Relaxed surfaces of Bi2Mo3O12 (Pba2)

Miller indices refer to the conventional cell with roughly a = 10.6 Å, b = 10.6 Å, c = 10.8 Å. A slab's termination, or an adsorbate's site, needn't be the most stable one. Unless it was free, the lattice is the bulk crystal's, which may come from another functional.

A (111) slab (16 Bi, 24 Mo and 96 O atoms), relaxed in r2SCAN with the first 48 atoms held:
136
Lattice="14.8263 0 0 7.3772 13.1557 0 0 0 26.4118" pbc="T T F"
O 14.904 1.456 11.369
Mo 11.26 4.818 11.736
O 18.53 8.557 11.703
O 7.441 0.536 11.817
Mo 3.638 4.784 11.785
O 10.298 0.585 12.048
Bi 5.216 1.157 12.044
Bi 12.585 1.181 12.008
O 12.642 5.892 12.014
Mo 16.961 9.275 12.035
O 5.04 5.794 12.082
O 2.663 0.46 12.232
Bi 5.995 7.972 12.197
Bi 13.429 7.984 12.18
Mo 9.733 9.171 12.187
O 3.954 3.154 12.336
O 11.654 3.188 12.325
O 9.858 5.463 12.567
O 11.2 8.269 12.637
O 17.083 5.435 12.683
O 8.324 8.227 12.77
O 15.955 8.105 12.949
O 9.78 10.712 12.998
O 17.159 10.731 12.97
O 13.597 10.102 13.414
O 5.822 9.897 13.714
O 12.235 12.635 13.67
O 6.089 2.151 13.845
O 7.457 12.276 13.892
O 19.426 12.509 13.854
O 13.475 1.971 14.069
O 7.865 4.413 14.181
O 15.167 4.272 14.314
O 8.872 1.741 14.407
O 13.77 7.113 14.403
Mo 20.786 11.486 14.427
Bi 9.682 12.714 14.388
Bi 17.139 12.689 14.424
Mo 13.291 11.44 14.495
Bi 8.903 6.365 14.553
Bi 16.295 6.353 14.571
O 6.574 6.991 14.582
O 1.431 1.598 14.657
Mo 7.496 2.772 14.736
O 18.525 6.883 14.669
Mo 14.851 2.653 14.909
O 14.82 12.195 14.913
O 11.195 6.118 15.278
O 12.167 3.348 7.548
O 13.964 1.184 7.714
O 13.615 6.794 7.732
O 6.189 6.546 7.791
O 5.822 0.835 7.949
O 4.502 3.326 7.856
O 7.502 3.165 7.952
O 15.756 8.667 7.953
O 16.285 5.846 8.158
O 8.19 8.505 8.163
Bi 9.621 3.684 8.443
Bi 2.138 3.779 8.39
O 6.656 11.071 8.422
Mo 5.91 2.455 8.476
Mo 13.352 2.542 8.546
O 8.802 5.648 8.546
O 11.257 10.872 8.457
Mo 15.058 7.098 8.56
Bi 8.923 10.56 8.612
Bi 16.342 10.635 8.553
Mo 7.537 6.93 8.731
O 14.198 11.076 8.673
O 14.801 3.572 8.976
O 18.72 10.41 9.123
Mo 12.643 10.981 9.552
O 16.466 12.844 9.632
O 2.377 1.796 9.715
Mo 20.302 10.894 9.73
O 12.388 1.988 9.988
O 10.895 4.716 10.011
O 3.112 4.698 10.069
O 8.665 12.271 10.093
O 5.853 2.444 10.276
O 9.054 2.499 10.264
O 14.707 7.213 10.297
O 7.022 7.044 10.432
O 9.525 9.479 10.439
O 16.137 9.825 10.527
O 12.669 9.529 10.55
O 12.422 12.361 10.598
O 20.141 12.363 10.659
Mo 1.572 0.709 10.835
O 6.208 9.673 10.805
Mo 8.938 0.845 10.923
Mo 5.168 6.843 15.657
O 17.271 10.833 15.707
Mo 12.752 6.69 15.812
O 9.224 8.428 15.826
O 12.495 10.804 15.976
O 8.935 11.239 16.041
O 16.313 8.172 16.134
O 3.612 0.324 16.228
O 20.607 11.226 16.194
O 10.658 0.35 16.277
O 16.993 5.134 16.376
O 7.087 2.86 16.46
O 5.346 5.323 16.534
O 8.708 5.54 16.549
O 14.39 2.746 16.635
O 13.614 5.442 16.743
O 5.167 8.229 16.736
O 12.558 8.107 16.817
Mo 16.625 9.708 16.911
Mo 9.083 9.746 16.971
O 15.109 10.304 17.575
Mo 4.05 0.494 17.93
O 7.633 9.58 17.949
Mo 11.174 0.498 17.993
O 11.144 4.441 17.982
O 10.534 9.884 18.01
Bi 12.712 10.106 18.017
Mo 9.539 5.254 18.145
O 17.93 9.6 18.126
Bi 20.11 10.143 18.056
O 12.37 1.797 18.216
O 5.166 1.895 18.176
Bi 13.383 3.793 18.248
Bi 5.981 3.86 18.174
Mo 17.083 5.086 18.171
O 12.309 12.177 18.498
O 19.304 12.116 18.564
O 3.814 4.314 18.672
O 17.064 6.689 18.743
O 2.637 0.691 18.838
O 15.639 4.256 18.812
O 9.816 0.814 18.949
O 9.781 6.766 18.898
O 8.342 4.332 19.057

A (110) slab (16 Bi, 24 Mo and 96 O atoms), relaxed in r2SCAN with the first 78 atoms held:
136
Lattice="10.8683 0 0 0 14.8263 0 0 0 32.0041" pbc="T T F"
O 1.043 9.562 11.89
O 1.001 2.337 12.002
O 7.884 1.49 12.261
Mo 0 3.74 12.325
O 7.376 4.891 12.276
O 7.376 9.792 12.315
Mo 0 10.943 12.266
O 7.884 13.192 12.33
O 1.001 12.345 12.589
O 1.043 5.121 12.701
O 3.399 8.434 13.176
O 3.399 0.803 13.392
O 3.359 3.679 13.525
O 5.31 13.128 13.553
O 9.831 3.424 13.699
Bi 2.866 5.908 13.743
O 9.854 10.55 13.671
Bi 2.866 13.3 13.721
Mo 7.025 5.77 13.777
O 5.31 6.076 13.916
O 7.884 7.299 13.857
Mo 7.025 13.265 13.859
Mo 3.85 2.212 14.406
Bi 8.017 9.618 14.54
O 3.07 11.009 14.459
O 1.043 14.338 14.514
Bi 8.017 2.161 14.583
O 5.58 2.259 14.604
Mo 3.85 9.44 14.59
O 5.58 9.638 14.638
O 1.001 7.036 14.703
O 7.376 14.762 14.746
O 7.547 11.905 14.909
O 7.547 4.714 15.132
O 9.854 1.288 15.51
O 9.831 8.728 15.798
Mo 0 14.707 15.897
O 3.07 2.074 15.973
O 3.07 5.159 16.031
O 3.359 13.507 15.952
Mo 0 7.353 16.107
O 3.359 8.553 16.052
O 9.831 13.332 16.206
O 9.854 5.946 16.494
O 7.547 2.52 16.872
O 7.547 10.154 17.095
O 1.001 0.197 17.301
O 7.376 7.298 17.258
O 5.58 4.974 17.4
Bi 8.017 5.072 17.421
O 5.58 12.421 17.366
Mo 3.85 12.619 17.414
O 1.043 7.721 17.49
O 3.07 11.051 17.545
Bi 8.017 12.442 17.464
Mo 3.85 5.021 17.598
O 5.31 1.157 18.088
Mo 7.025 8.795 18.145
O 7.884 14.761 18.147
Mo 7.025 1.463 18.227
Bi 2.866 1.325 18.261
O 9.831 3.81 18.305
Bi 2.866 8.759 18.283
O 9.854 11.51 18.333
O 3.359 3.555 18.479
O 5.31 8.932 18.451
O 3.399 6.431 18.612
O 3.399 13.626 18.829
O 1.043 2.113 19.303
O 1.001 9.714 19.415
O 7.376 2.343 19.728
Mo 0 3.494 19.679
O 7.884 5.743 19.743
O 7.884 8.867 19.674
Mo 0 11.117 19.738
O 7.376 12.268 19.689
O 1.001 4.896 20.002
O 1.043 12.498 20.114
O 10.262 0.911 7.502
O 3.251 6.089 8.715
O 3.276 12.228 8.886
Mo 10.547 0.503 9.121
O 9.958 13.632 9.437
O 1.477 0.739 9.503
O 7.405 10.043 9.51
O 7.305 3.001 9.765
O 7.379 14.761 9.791
O 5.627 5.26 10.001
O 9.581 1.53 10.124
Bi 7.85 5.054 10.14
Mo 3.846 5.266 10.072
Bi 8.11 12.669 10.092
O 3.157 3.622 10.164
O 5.686 12.512 10.279
Mo 3.951 12.374 10.43
O 7.847 7.44 10.645
Mo 7.111 1.459 10.683
O 5.212 8.603 10.731
Mo 6.976 8.969 10.787
O 9.801 11.262 10.917
O 5.397 1.441 11.019
Bi 2.835 1.463 10.954
O 9.877 4.275 10.963
Bi 3.054 8.809 11.032
O 3.26 13.814 11.299
O 3.577 10.862 11.41
O 3.33 6.286 11.496
O 3.33 0.947 20.508
O 3.577 11.198 20.594
O 3.26 8.246 20.705
O 9.877 2.959 21.041
Bi 2.835 5.771 21.05
O 5.397 5.792 20.985
Bi 3.054 13.251 20.972
O 9.801 10.797 21.087
Mo 6.976 13.091 21.217
Mo 7.111 5.775 21.321
O 5.212 13.457 21.273
O 7.847 14.62 21.359
Mo 3.951 9.686 21.574
O 5.686 9.548 21.726
O 3.157 3.611 21.84
Mo 3.846 1.968 21.932
Bi 7.85 2.18 21.864
O 9.581 5.703 21.88
Bi 8.11 9.391 21.912
O 5.627 1.973 22.003
O 7.305 4.233 22.239
O 7.379 7.299 22.213
O 1.477 6.494 22.501
O 7.405 12.017 22.494
O 9.958 8.428 22.567
Mo 10.547 6.73 22.883
O 3.276 9.832 23.119
O 3.251 1.144 23.29
O 10.262 6.322 24.502

A (001) slab (8 Bi, 12 Mo and 48 O atoms), relaxed in r2SCAN with the first 20 atoms held:
68
Lattice="10.4583 0 0 0 10.5092 0 0 0 25.7179" pbc="T T F"
O 3.238 1.304 11.833
O 6.998 1.487 11.811
O 1.768 3.767 11.811
O 8.467 3.95 11.833
O 1.991 6.559 11.833
O 8.69 6.742 11.811
O 3.461 9.022 11.811
O 7.22 9.205 11.833
Mo 2.52 2.574 12.848
Mo 7.749 2.681 12.848
Mo 2.71 7.829 12.848
Mo 7.939 7.935 12.848
O 8.967 1.914 13.849
O 3.738 3.34 13.849
O 6.721 7.169 13.849
O 1.491 8.595 13.849
O 1.279 1.86 13.891
O 6.508 3.395 13.891
O 3.95 7.115 13.891
O 9.179 8.649 13.891
O 9.748 1.582 7.784
O 4.519 3.672 7.784
O 5.94 6.837 7.784
O 0.711 8.927 7.784
Mo 10.36 2.031 9.297
Mo 5.131 3.223 9.297
Mo 5.327 7.286 9.297
Mo 0.098 8.478 9.297
O 1.669 1.619 9.425
O 6.899 3.635 9.425
O 3.56 6.874 9.425
O 8.789 8.89 9.425
O 4.923 1.435 9.509
O 10.152 3.82 9.509
O 0.306 6.69 9.509
O 5.536 9.074 9.509
Bi 3.108 0.065 10.057
Bi 8.338 5.19 10.057
Bi 2.121 5.319 10.057
Bi 7.35 10.444 10.057
O 9.385 1.139 10.483
O 4.156 4.115 10.483
O 6.302 6.394 10.483
O 1.073 9.37 10.483
O 4.113 1.083 15.392
O 9.342 4.171 15.392
O 1.116 6.338 15.392
O 6.345 9.426 15.392
Bi 0.026 2.094 15.653
Bi 5.255 3.161 15.653
Bi 5.203 7.348 15.653
Bi 10.433 8.416 15.653
O 1.414 0.231 16.216
O 6.858 1.744 16.239
O 1.628 3.511 16.239
O 6.643 5.024 16.216
O 3.815 5.485 16.216
O 8.83 6.999 16.239
O 3.601 8.765 16.239
O 9.044 10.278 16.216
Mo 3.194 0.016 16.477
Mo 8.423 5.239 16.477
Mo 2.035 5.271 16.477
Mo 7.264 10.493 16.477
O 3.571 0.496 18.053
O 8.8 4.758 18.053
O 1.658 5.751 18.053
O 6.887 10.013 18.053
